Relaxed structures: LaCu4In

In LaCu4In, a fraction x of the In atoms was replaced by Al. Every composition used one cell of 12 atoms with 2 of these sites, and the atoms and the lattice relaxed.

LaCu4In (Cmmm), relaxed in PBEsol (VASP):
{"group": "Cmmm", "cell": {"a": 5.147, "b": 9.364, "c": 4.225}, "sites": [["Cu", "4f", 0.25, 0.25, 0.5], ["Cu", "4i", 0, 0.3117, 0], ["In", "2c", 0, 0.5, 0.5], ["La", "2a", 0, 0, 0]]}

La2Cu8AlIn (Immm), relaxed in PBEsol (VASP):
{"group": "Immm", "cell": {"a": 5.165, "b": 8.391, "c": 9.096}, "sites": [["Al", "2b", 0, 0.5, 0.5], ["Cu", "8l", 0, 0.2525, 0.3216], ["Cu", "8m", 0.2497, 0.5, 0.2595], ["In", "2c", 0, 0, 0.5], ["La", "4g", 0, 0.245, 0]]}

LaCu4Al (Cmmm), relaxed in r2SCAN (VASP):
{"group": "Cmmm", "cell": {"a": 5.274, "b": 8.862, "c": 4.164}, "sites": [["Al", "2c", 0, 0.5, 0.5], ["Cu", "4f", 0.25, 0.25, 0.5], ["Cu", "4i", 0, 0.3343, 0], ["La", "2a", 0, 0, 0]]}

LaCu4Al (Cmmm), relaxed in PBEsol (VASP):
{"group": "Cmmm", "cell": {"a": 5.215, "b": 8.828, "c": 4.134}, "sites": [["Al", "2c", 0, 0.5, 0.5], ["Cu", "4f", 0.25, 0.25, 0.5], ["Cu", "4i", 0, 0.3326, 0], ["La", "2a", 0, 0, 0]]}
